Relaxed structures from a DFT study of W on Mo's site at the ⟨100⟩ edge dislocation in Mo (Im-3m)

They can include metastable forms and reference structures, such as a clean host or a free molecule. Learned potentials proposed many of the starting structures, and made any amorphous part.

The defect in the dipole's cell (Mo587W), relaxed in PBEsol with the first 382 atoms held:
588
Lattice="33.1361 0 0 0.0801 30.9729 2.2131 0 0 8.8525" pbc="T T T"
Mo 2.434 0.115 2.214
Mo 15.677 0.063 2.215
Mo 5.752 0.269 2.214
Mo 12.323 0.321 2.215
Mo 9.05 0.395 2.215
Mo 17.471 2.063 2.214
Mo 0.67 2.172 2.214
Mo 3.99 2.324 2.214
Mo 14.122 2.3 2.215
Mo 7.349 2.524 2.214
Mo 10.694 2.629 2.215
Mo 22.416 4.029 2.215
Mo 25.617 4.036 2.215
Mo 19.206 4.133 2.215
Mo 28.83 4.128 2.214
Mo 15.973 4.303 2.215
Mo 32.056 4.253 2.214
Mo 2.166 4.386 2.214
Mo 5.458 4.538 2.214
Mo 12.685 4.525 2.216
Mo 8.857 4.796 2.215
Mo 24.039 6.228 2.215
Mo 20.884 6.273 2.215
Mo 27.196 6.273 2.215
Mo 17.724 6.394 2.215
Mo 30.359 6.372 2.214
Mo 0.39 6.494 2.215
Mo 3.573 6.622 2.215
Mo 11.289 6.626 2.218
Mo 14.548 6.554 2.215
Mo 6.757 6.777 2.215
Mo 19.416 8.543 2.215
Mo 22.511 8.459 2.215
Mo 25.614 8.457 2.215
Mo 28.721 8.528 2.214
Mo 31.82 8.642 2.214
Mo 16.344 8.687 2.215
Mo 1.76 8.773 2.214
Mo 13.34 8.846 2.216
Mo 4.787 8.926 2.214
Mo 7.712 9.121 2.216
Mo 10.466 9.086 2.216
Mo 21.018 10.728 2.215
Mo 24.078 10.677 2.214
Mo 27.144 10.715 2.214
Mo 30.202 10.817 2.214
Mo 17.98 10.856 2.215
Mo 0.104 10.951 2.214
Mo 14.979 11.032 2.215
Mo 3.113 11.105 2.214
Mo 12.019 11.245 2.215
Mo 6.087 11.284 2.215
Mo 9.059 11.44 2.216
Mo 22.566 12.93 2.214
Mo 25.606 12.921 2.214
Mo 19.54 13.039 2.215
Mo 28.644 13.005 2.214
Mo 31.664 13.139 2.214
Mo 16.539 13.212 2.215
Mo 1.531 13.295 2.214
Mo 13.554 13.409 2.215
Mo 4.524 13.46 2.214
Mo 7.526 13.598 2.215
Mo 10.556 13.59 2.215
Mo 18.055 15.391 2.215
Mo 33.128 15.487 2.214
Mo 2.993 15.645 2.214
Mo 15.066 15.583 2.214
Mo 6.005 15.781 2.215
Mo 9.036 15.83 2.215
Mo 12.066 15.757 2.214
Mo 1.456 17.835 2.215
Mo 13.58 17.935 2.214
Mo 4.477 17.969 2.215
Mo 10.555 18.044 2.214
Mo 7.514 18.054 2.215
Mo 2.918 20.157 2.215
Mo 12.102 20.246 2.214
Mo 5.977 20.26 2.215
Mo 9.043 20.297 2.214
Mo 4.4 22.446 2.214
Mo 13.705 22.431 2.213
Mo 7.506 22.517 2.214
Mo 10.61 22.515 2.213
Mo 2.761 24.602 2.214
Mo 5.925 24.702 2.214
Mo 9.081 24.747 2.214
Mo 12.236 24.702 2.214
Mo 4.29 26.847 2.214
Mo 13.915 26.841 2.214
Mo 7.504 26.938 2.214
Mo 10.705 26.945 2.214
Mo 2.599 28.945 2.214
Mo 5.874 29.08 2.214
Mo 12.366 29.101 2.214
Mo 9.124 29.161 2.214
Mo 0.778 0.038 4.427
Mo 4.091 0.192 4.427
Mo 13.983 0.196 4.428
Mo 7.407 0.346 4.428
Mo 10.68 0.395 4.428
Mo 32.161 2.1 4.427
Mo 2.322 2.247 4.427
Mo 15.801 2.174 4.428
Mo 5.661 2.414 4.427
Mo 12.339 2.514 4.428
Mo 9 2.595 4.428
Mo 24.013 4.018 4.428
Mo 20.811 4.069 4.428
Mo 27.222 4.077 4.428
Mo 17.583 4.215 4.428
Mo 30.44 4.188 4.428
Mo 0.538 4.319 4.428
Mo 14.342 4.405 4.428
Mo 3.791 4.456 4.427
Mo 7.144 4.661 4.428
Mo 10.455 4.899 4.429
Mo 22.459 6.238 4.428
Mo 25.615 6.241 4.428
Mo 19.301 6.326 4.428
Mo 28.774 6.317 4.427
Mo 31.938 6.432 4.428
Mo 16.128 6.475 4.428
Mo 1.97 6.557 4.427
Mo 12.932 6.615 4.43
Mo 5.148 6.69 4.428
Mo 8.415 6.878 4.427
Mo 24.06 8.447 4.428
Mo 20.96 8.493 4.428
Mo 27.167 8.486 4.428
Mo 17.872 8.609 4.428
Mo 30.271 8.582 4.427
Mo 0.225 8.705 4.427
Mo 3.281 8.844 4.428
Mo 14.824 8.769 4.429
Mo 11.86 8.926 4.429
Mo 6.259 9.002 4.428
Mo 9.098 9.301 4.43
Mo 22.546 10.692 4.428
Mo 25.611 10.685 4.427
Mo 19.496 10.786 4.428
Mo 28.675 10.76 4.427
Mo 16.474 10.94 4.428
Mo 31.725 10.88 4.427
Mo 1.613 11.026 4.427
Mo 13.495 11.123 4.428
Mo 4.602 11.191 4.428
Mo 7.555 11.398 4.428
Mo 10.557 11.389 4.429
Mo 24.086 12.912 4.427
Mo 21.05 12.973 4.428
Mo 27.127 12.953 4.427
Mo 18.036 13.118 4.428
Mo 30.156 13.068 4.427
Mo 0.031 13.216 4.427
Mo 15.046 13.31 4.428
Mo 3.028 13.378 4.427
Mo 6.022 13.54 4.428
Mo 12.062 13.508 4.428
Mo 9.043 13.622 4.428
Mo 31.628 15.407 4.428
Mo 16.56 15.487 4.427
Mo 1.492 15.567 4.427
Mo 4.498 15.715 4.428
Mo 13.567 15.676 4.427
Mo 7.518 15.821 4.428
Mo 10.553 15.811 4.428
Mo 2.965 17.906 4.428
Mo 15.084 17.856 4.427
Mo 5.994 18.022 4.428
Mo 12.071 18.002 4.427
Mo 9.035 18.062 4.428
Mo 4.446 20.214 4.428
Mo 13.624 20.189 4.427
Mo 7.51 20.289 4.427
Mo 10.575 20.283 4.427
Mo 2.85 22.392 4.428
Mo 5.954 22.488 4.427
Mo 9.06 22.527 4.427
Mo 12.161 22.481 4.427
Mo 4.346 24.657 4.427
Mo 7.506 24.734 4.427
Mo 10.661 24.736 4.427
Mo 2.68 26.786 4.427
Mo 5.898 26.898 4.427
Mo 12.31 26.905 4.427
Mo 9.107 26.956 4.427
Mo 4.24 29.016 4.427
Mo 14.005 29.014 4.428
Mo 7.503 29.132 4.427
Mo 10.745 29.151 4.428
Mo 2.434 0.115 6.641
Mo 15.677 0.063 6.641
Mo 5.753 0.269 6.64
Mo 12.323 0.321 6.641
Mo 9.05 0.395 6.641
Mo 17.471 2.063 6.641
Mo 0.67 2.172 6.641
Mo 3.99 2.324 6.64
Mo 14.122 2.3 6.641
Mo 7.349 2.524 6.641
Mo 10.694 2.629 6.641
Mo 22.416 4.029 6.641
Mo 25.617 4.036 6.641
Mo 19.206 4.133 6.641
Mo 28.83 4.128 6.641
Mo 15.973 4.303 6.641
Mo 32.056 4.253 6.641
Mo 2.166 4.386 6.641
Mo 5.458 4.538 6.64
Mo 12.685 4.525 6.642
Mo 8.857 4.797 6.641
Mo 24.039 6.228 6.641
Mo 20.884 6.273 6.641
Mo 27.196 6.273 6.641
Mo 17.724 6.394 6.641
Mo 30.359 6.372 6.64
Mo 0.39 6.494 6.641
Mo 3.573 6.622 6.641
Mo 11.289 6.626 6.643
Mo 14.548 6.554 6.642
Mo 6.757 6.777 6.641
Mo 19.416 8.543 6.641
Mo 22.511 8.459 6.641
Mo 25.614 8.457 6.641
Mo 28.721 8.528 6.641
Mo 31.82 8.642 6.64
Mo 16.344 8.687 6.642
Mo 1.76 8.773 6.64
Mo 13.34 8.846 6.643
Mo 4.787 8.926 6.641
Mo 7.712 9.121 6.642
Mo 10.466 9.086 6.643
Mo 21.018 10.728 6.641
Mo 24.078 10.677 6.641
Mo 27.144 10.715 6.64
Mo 30.202 10.817 6.64
Mo 17.98 10.856 6.641
Mo 0.104 10.951 6.64
Mo 14.979 11.032 6.641
Mo 3.113 11.105 6.64
Mo 12.019 11.245 6.641
Mo 6.087 11.284 6.641
Mo 9.059 11.44 6.642
Mo 22.566 12.93 6.641
Mo 25.606 12.921 6.64
Mo 19.54 13.039 6.641
Mo 28.644 13.005 6.64
Mo 31.664 13.139 6.64
Mo 16.539 13.212 6.641
Mo 1.531 13.295 6.64
Mo 13.554 13.409 6.641
Mo 4.524 13.46 6.64
Mo 7.526 13.598 6.641
Mo 10.556 13.59 6.641
Mo 18.055 15.391 6.641
Mo 33.128 15.487 6.64
Mo 2.993 15.645 6.641
Mo 15.066 15.583 6.64
Mo 6.005 15.781 6.641
Mo 9.036 15.83 6.641
Mo 12.066 15.757 6.641
Mo 1.456 17.835 6.641
Mo 13.58 17.935 6.64
Mo 4.477 17.969 6.641
Mo 10.555 18.044 6.64
Mo 7.514 18.054 6.641
Mo 2.918 20.157 6.641
Mo 12.102 20.246 6.64
Mo 5.977 20.26 6.641
Mo 9.043 20.297 6.64
Mo 4.4 22.446 6.641
Mo 13.705 22.431 6.64
Mo 7.506 22.517 6.64
Mo 10.61 22.515 6.64
Mo 2.761 24.602 6.641
Mo 5.925 24.702 6.64
Mo 9.081 24.747 6.64
Mo 12.236 24.702 6.64
Mo 4.29 26.847 6.64
Mo 13.915 26.841 6.64
Mo 7.504 26.938 6.64
Mo 10.705 26.945 6.64
Mo 2.599 28.945 6.64
Mo 5.874 29.08 6.64
Mo 12.366 29.101 6.641
Mo 9.124 29.161 6.64
Mo 0.778 0.038 8.854
Mo 4.091 0.192 8.854
Mo 13.983 0.196 8.854
Mo 7.407 0.346 8.854
Mo 10.68 0.395 8.855
Mo 32.161 2.1 8.854
Mo 2.322 2.247 8.854
Mo 15.801 2.174 8.855
Mo 5.661 2.414 8.854
Mo 12.339 2.514 8.855
Mo 9 2.595 8.855
Mo 24.013 4.018 8.855
Mo 20.811 4.069 8.854
Mo 27.222 4.077 8.854
Mo 17.583 4.215 8.854
Mo 30.44 4.188 8.854
Mo 0.538 4.319 8.854
Mo 14.341 4.405 8.855
Mo 3.791 4.456 8.854
Mo 7.144 4.661 8.855
Mo 10.456 4.897 8.856
Mo 22.459 6.238 8.855
Mo 25.615 6.241 8.855
Mo 19.301 6.326 8.855
Mo 28.774 6.317 8.854
Mo 31.938 6.432 8.855
Mo 16.128 6.475 8.855
Mo 1.97 6.557 8.854
Mo 12.932 6.615 8.857
Mo 5.148 6.69 8.855
Mo 8.415 6.878 8.854
Mo 24.06 8.447 8.855
Mo 20.96 8.493 8.855
Mo 27.167 8.486 8.854
Mo 17.872 8.609 8.855
Mo 30.271 8.582 8.854
Mo 0.225 8.705 8.854
Mo 3.281 8.844 8.854
Mo 14.824 8.769 8.856
Mo 11.86 8.926 8.856
Mo 6.259 9.002 8.855
Mo 9.098 9.301 8.856
Mo 22.546 10.692 8.854
Mo 25.611 10.685 8.854
Mo 19.496 10.786 8.855
Mo 28.675 10.76 8.854
Mo 16.474 10.94 8.855
Mo 31.725 10.88 8.854
Mo 1.613 11.026 8.854
Mo 13.495 11.123 8.855
Mo 4.602 11.192 8.854
Mo 7.555 11.398 8.854
Mo 10.557 11.389 8.855
Mo 24.086 12.912 8.854
Mo 21.05 12.973 8.854
Mo 27.127 12.953 8.854
Mo 18.036 13.118 8.855
Mo 30.156 13.068 8.854
Mo 0.031 13.216 8.854
Mo 15.046 13.31 8.855
Mo 3.028 13.378 8.854
Mo 6.022 13.54 8.855
Mo 12.062 13.508 8.855
Mo 9.043 13.622 8.855
Mo 31.628 15.407 8.854
Mo 16.56 15.487 8.854
Mo 1.492 15.567 8.854
Mo 4.498 15.715 8.855
Mo 13.567 15.676 8.854
Mo 7.518 15.821 8.855
Mo 10.553 15.811 8.854
Mo 2.965 17.906 8.854
Mo 15.084 17.856 8.854
Mo 5.994 18.022 8.855
Mo 12.071 18.002 8.854
Mo 9.035 18.062 8.854
Mo 4.446 20.214 8.854
Mo 13.624 20.189 8.854
Mo 7.51 20.289 8.854
Mo 10.575 20.283 8.854
Mo 2.85 22.392 8.854
Mo 5.954 22.488 8.854
Mo 9.06 22.527 8.854
Mo 12.161 22.481 8.854
Mo 4.346 24.657 8.854
Mo 7.506 24.734 8.854
Mo 10.661 24.736 8.853
Mo 2.68 26.786 8.854
Mo 5.898 26.898 8.854
Mo 12.31 26.905 8.854
Mo 9.107 26.956 8.854
Mo 4.24 29.016 8.854
Mo 14.005 29.014 8.854
Mo 7.503 29.132 8.854
Mo 10.745 29.151 8.854
Mo 23.997 1.813 2.215
Mo 20.755 1.872 2.214
Mo 27.247 1.895 2.215
Mo 30.522 2.029 2.214
Mo 24.085 15.144 2.214
Mo 21.055 15.216 2.214
Mo 27.116 15.193 2.214
Mo 30.128 15.33 2.214
Mo 22.564 17.382 2.214
Mo 25.594 17.376 2.214
Mo 28.596 17.515 2.215
Mo 19.566 17.565 2.214
Mo 31.589 17.679 2.215
Mo 16.581 17.763 2.214
Mo 24.062 19.532 2.215
Mo 21.101 19.73 2.214
Mo 27.033 19.693 2.214
Mo 18.141 19.942 2.214
Mo 30.006 19.87 2.215
Mo 33.016 20.023 2.215
Mo 15.141 20.118 2.214
Mo 22.653 21.888 2.212
Mo 25.405 21.858 2.21
Mo 28.332 22.049 2.215
Mo 19.78 22.129 2.213
Mo 31.359 22.201 2.214
Mo 1.301 22.332 2.214
Mo 16.776 22.287 2.214
Mo 26.364 24.199 2.214
Mo 21.834 24.349 2.207
Mo 18.572 24.421 2.214
Mo 29.549 24.352 2.214
Mo 32.731 24.48 2.214
Mo 15.397 24.58 2.213
Mo 24.269 26.175 2.215
Mo 20.434 26.45 2.212
Mo 27.668 26.439 2.216
Mo 30.956 26.588 2.214
Mo 1.065 26.721 2.214
Mo 17.147 26.671 2.214
Mo 22.427 28.342 2.214
Mo 25.774 28.452 2.215
Mo 18.997 28.674 2.214
Mo 29.133 28.652 2.215
Mo 32.451 28.802 2.214
Mo 15.65 28.911 2.214
Mo 24.071 30.579 2.214
Mo 20.798 30.652 2.214
Mo 27.368 30.707 2.215
Mo 17.444 30.911 2.214
Mo 30.688 30.86 2.214
Mo 22.375 1.823 4.427
Mo 25.617 1.843 4.428
Mo 19.115 1.96 4.427
Mo 28.881 1.959 4.428
Mo 22.568 15.163 4.427
Mo 25.603 15.153 4.427
Mo 19.553 15.298 4.428
Mo 28.623 15.259 4.427
Mo 24.077 17.352 4.427
Mo 27.098 17.435 4.427
Mo 21.059 17.466 4.427
Mo 30.093 17.597 4.428
Mo 18.075 17.664 4.427
Mo 33.089 17.758 4.428
Mo 22.563 19.584 4.426
Mo 25.565 19.578 4.427
Mo 28.518 19.784 4.427
Mo 19.625 19.851 4.427
Mo 31.507 19.949 4.428
Mo 16.647 20.034 4.427
Mo 1.396 20.094 4.428
Mo 24.022 21.671 4.426
Mo 21.262 22.05 4.426
Mo 26.86 21.974 4.427
Mo 29.839 22.131 4.427
Mo 18.298 22.206 4.426
Mo 32.895 22.269 4.428
Mo 15.249 22.365 4.427
Mo 24.701 24.096 4.428
Mo 27.975 24.285 4.427
Mo 20.189 24.361 4.425
Mo 31.151 24.417 4.428
Mo 1.183 24.542 4.427
Mo 16.993 24.499 4.427
Mo 13.82 24.648 4.427
Mo 22.669 26.072 4.426
Mo 25.979 26.313 4.427
Mo 29.332 26.518 4.428
Mo 18.779 26.569 4.427
Mo 32.584 26.655 4.427
Mo 15.537 26.76 4.427
Mo 24.122 28.378 4.427
Mo 20.783 28.459 4.427
Mo 27.46 28.561 4.428
Mo 30.8 28.728 4.428
Mo 17.319 28.8 4.427
Mo 0.96 28.874 4.427
Mo 22.442 30.577 4.427
Mo 25.714 30.629 4.427
Mo 19.139 30.777 4.427
Mo 29.03 30.783 4.428
Mo 32.343 30.937 4.427
Mo 23.997 1.813 6.641
Mo 20.755 1.872 6.641
Mo 27.247 1.895 6.641
Mo 30.522 2.029 6.641
Mo 24.085 15.144 6.64
Mo 21.055 15.217 6.64
Mo 27.115 15.193 6.64
Mo 30.127 15.33 6.641
Mo 22.564 17.382 6.639
Mo 25.594 17.376 6.64
Mo 28.596 17.515 6.641
Mo 19.566 17.565 6.64
Mo 31.589 17.68 6.641
Mo 16.581 17.763 6.64
Mo 24.062 19.532 6.638
Mo 21.101 19.73 6.64
Mo 27.033 19.693 6.64
Mo 18.141 19.942 6.64
Mo 30.006 19.87 6.641
Mo 33.016 20.023 6.641
Mo 15.141 20.118 6.64
Mo 22.653 21.888 6.639
Mo 25.405 21.859 6.643
Mo 28.332 22.049 6.64
Mo 19.78 22.129 6.638
Mo 31.359 22.201 6.641
Mo 1.3 22.332 6.641
Mo 16.776 22.287 6.64
Mo 26.364 24.199 6.64
Mo 21.833 24.349 6.643
Mo 18.572 24.421 6.639
Mo 29.549 24.352 6.64
Mo 32.731 24.48 6.64
Mo 15.397 24.58 6.64
Mo 24.268 26.175 6.639
Mo 20.434 26.45 6.64
Mo 27.668 26.439 6.639
Mo 30.956 26.588 6.64
Mo 1.065 26.721 6.641
Mo 17.147 26.671 6.64
Mo 22.428 28.342 6.641
Mo 25.774 28.452 6.64
Mo 18.997 28.674 6.64
Mo 29.133 28.652 6.64
Mo 32.451 28.802 6.64
Mo 15.65 28.911 6.641
Mo 24.071 30.579 6.641
Mo 20.798 30.652 6.64
Mo 27.368 30.707 6.64
Mo 17.444 30.911 6.64
Mo 30.688 30.86 6.641
Mo 22.375 1.823 8.854
Mo 25.617 1.843 8.854
Mo 19.116 1.96 8.853
Mo 28.881 1.959 8.854
Mo 22.568 15.163 8.853
Mo 25.603 15.153 8.853
Mo 19.553 15.298 8.854
Mo 28.623 15.259 8.853
Mo 24.077 17.351 8.853
Mo 27.099 17.435 8.853
Mo 21.058 17.465 8.853
Mo 30.093 17.597 8.854
Mo 18.074 17.664 8.853
Mo 33.089 17.758 8.854
Mo 22.56 19.577 8.853
Mo 25.566 19.574 8.854
Mo 28.518 19.785 8.854
Mo 19.626 19.851 8.853
Mo 31.507 19.949 8.854
Mo 16.647 20.034 8.853
Mo 1.396 20.093 8.854
Mo 24.015 21.652 8.852
Mo 26.857 21.977 8.853
Mo 21.26 22.051 8.852
Mo 29.839 22.13 8.854
Mo 18.296 22.205 8.852
Mo 32.895 22.269 8.854
Mo 15.249 22.365 8.853
W 24.708 24.107 8.854
Mo 27.973 24.286 8.853
Mo 20.186 24.362 8.851
Mo 31.15 24.417 8.854
Mo 1.182 24.542 8.853
Mo 16.992 24.499 8.853
Mo 13.819 24.648 8.853
Mo 22.686 26.055 8.853
Mo 25.993 26.322 8.853
Mo 29.333 26.519 8.854
Mo 18.777 26.569 8.853
Mo 32.584 26.655 8.853
Mo 15.537 26.76 8.854
Mo 24.123 28.38 8.853
Mo 20.781 28.459 8.853
Mo 27.467 28.565 8.854
Mo 30.8 28.728 8.854
Mo 17.319 28.8 8.853
Mo 0.961 28.874 8.854
Mo 22.441 30.577 8.853
Mo 25.715 30.629 8.854
Mo 19.139 30.777 8.854
Mo 29.031 30.784 8.854
Mo 32.344 30.937 8.854
